Relaxed structures: I4/m Ti5Se4(100) on Pnma SrV2O6(001)

1 cell of Ti5Se4(100) on 1 of SrV2O6(001), with [001] along [010]; the film is strained by +4.6% and +0.1% in the plane and −1.5% along its normal. The learned potential PET-MAD placed the film on the substrate, for up to three pairs of terminations. DFT then relaxed up to 6 Å on each side of the interface, with the rest of the substrate held and the rest of the film rigid, and the same atoms of each slab alone.

The interface (36 O, 12 Se, 6 Sr, 15 Ti and 12 V atoms), relaxed in r2SCAN+rVV10:
81
Lattice="3.6458 0 0 0 9.6631 0 0 0 48" pbc="T T F"
O 0.914 5.756 7.008
O 2.735 7.846 7.408
V 0.914 7.253 7.718
O 0.912 9.375 7.74
O 2.737 1.723 7.775
V 2.74 0.059 8.158
Sr 0.911 3.503 8.199
O 0.914 6.96 9.307
O 2.736 4.526 9.663
O 2.739 9.489 9.792
O 0.914 2.119 10.209
V 2.733 4.864 11.28
Sr 0.913 8.419 11.315
O 2.736 6.506 11.516
O 0.912 4.525 11.746
V 0.91 2.475 11.779
O 2.735 2.96 12.065
O 0.911 0.998 12.586
O 2.734 8.665 13.145
O 0.911 6.711 13.691
O 2.734 5.145 13.982
V 2.734 7.193 13.98
O 0.911 3.147 14.193
Sr 2.734 1.269 14.384
V 0.911 4.801 14.447
O 2.734 7.565 15.556
O 0.911 0.264 15.927
O 0.911 5.096 16.072
O 2.734 2.733 16.444
Sr 2.734 6.101 17.615
V 0.911 9.632 17.552
O 0.911 7.979 17.806
O 2.734 0.314 18.018
V 2.734 2.361 18.019
O 0.911 1.88 18.308
O 2.734 3.834 18.855
O 0.911 5.83 19.413
O 2.735 7.782 19.943
V 0.912 7.307 20.222
O 0.912 9.367 20.247
O 2.735 1.717 20.57
Sr 0.912 3.598 20.647
V 2.735 0.045 20.712
O 0.912 6.911 21.789
O 2.735 4.469 22.19
O 2.735 9.337 22.331
Sr 0.912 8.398 23.704
V 2.736 4.848 23.812
O 0.913 1.408 24.065
O 2.735 6.5 24.146
O 0.912 4.481 24.21
V 0.913 2.695 25.045
O 2.736 3.28 25.042
Se 2.737 8.828 26.415
O 0.913 2.075 26.686
Ti 0.915 7.132 27.315
Ti 0.914 0.563 27.727
Se 2.737 5.612 28.353
Ti 2.737 8.218 28.972
Se 2.737 1.157 29.502
Ti 0.915 6.27 30.176
Ti 0.915 9.386 30.752
Se 0.915 3.903 31.122
Se 2.737 7.573 31.532
Ti 2.737 2.133 31.881
Ti 2.738 5.168 32.495
Se 0.914 0.743 33.132
Ti 0.914 3.339 33.703
Se 0.914 5.934 34.275
Ti 2.734 1.507 34.912
Ti 2.738 4.551 35.531
Se 2.736 8.755 35.844
Se 0.911 2.756 36.29
Ti 0.915 6.928 36.639
Ti 0.915 0.367 37.243
Se 2.737 5.505 37.91
Ti 2.737 8.147 38.401
Se 2.738 1.075 39.054
Ti 0.915 6.478 39.525
Ti 0.913 9.201 40.135
Se 2.737 7.581 41.043

The slab of Pnma SrV2O6(001) alone (36 O, 6 Sr and 12 V atoms), relaxed in r2SCAN+rVV10:
54
Lattice="3.6458 0 0 0 9.6631 0 0 0 32" pbc="T T F"
O 0.914 5.756 7.009
O 2.735 7.846 7.409
V 0.914 7.253 7.719
O 0.912 9.375 7.741
O 2.737 1.723 7.776
V 2.74 0.059 8.159
Sr 0.911 3.503 8.2
O 0.914 6.96 9.308
O 2.736 4.526 9.664
O 2.739 9.489 9.793
O 0.914 2.119 10.21
V 2.733 4.864 11.281
Sr 0.913 8.419 11.316
O 2.736 6.506 11.517
O 0.912 4.525 11.747
V 0.91 2.475 11.78
O 2.735 2.96 12.066
O 0.911 0.998 12.587
O 2.734 8.665 13.146
O 0.911 6.711 13.692
O 2.734 5.145 13.983
V 2.734 7.193 13.981
O 0.911 3.147 14.194
Sr 2.734 1.269 14.385
V 0.911 4.801 14.448
O 2.734 7.565 15.557
O 0.911 0.264 15.928
O 0.911 5.096 16.073
O 2.734 2.733 16.445
Sr 2.734 6.101 17.616
V 0.911 9.632 17.553
O 0.911 7.979 17.807
O 2.734 0.314 18.019
V 2.734 2.361 18.02
O 0.911 1.88 18.309
O 2.734 3.834 18.856
O 0.911 5.83 19.414
O 2.735 7.785 19.947
V 0.912 7.303 20.232
O 0.912 9.352 20.258
O 2.735 1.669 20.48
V 2.734 0.031 20.729
Sr 0.911 3.592 20.69
O 0.912 6.941 21.801
O 2.735 4.663 22.198
O 2.735 9.366 22.349
O 0.912 2.122 22.679
V 2.735 4.889 23.831
Sr 0.912 8.333 23.817
O 2.735 6.554 24.208
V 0.912 2.416 24.268
O 0.912 4.539 24.264
O 2.735 3.011 24.581
O 0.913 0.924 24.988

The strained slab of I4/m Ti5Se4(100) alone (12 Se and 15 Ti atoms), relaxed in r2SCAN+rVV10:
27
Lattice="3.6458 0 0 0 9.6631 0 0 0 28" pbc="T T F"
Se 2.739 8.794 6.653
Ti 0.916 7.17 7.56
Ti 0.916 0.226 8.164
Se 2.739 5.639 8.644
Ti 2.74 8.234 9.278
Se 2.739 1.214 9.763
Ti 0.916 6.297 10.459
Ti 0.916 9.472 11.05
Se 0.915 3.933 11.42
Se 2.74 7.614 11.825
Ti 2.738 2.151 12.154
Ti 2.738 5.206 12.792
Se 0.915 0.781 13.428
Ti 0.914 3.377 13.999
Se 0.915 5.971 14.571
Ti 2.735 1.545 15.208
Ti 2.739 4.588 15.827
Se 2.737 8.793 16.14
Se 0.911 2.794 16.587
Ti 0.915 6.965 16.935
Ti 0.915 0.405 17.54
Se 2.737 5.543 18.206
Ti 2.737 8.185 18.697
Se 2.739 1.113 19.351
Ti 0.915 6.516 19.821
Ti 0.913 9.239 20.431
Se 2.738 7.619 21.339
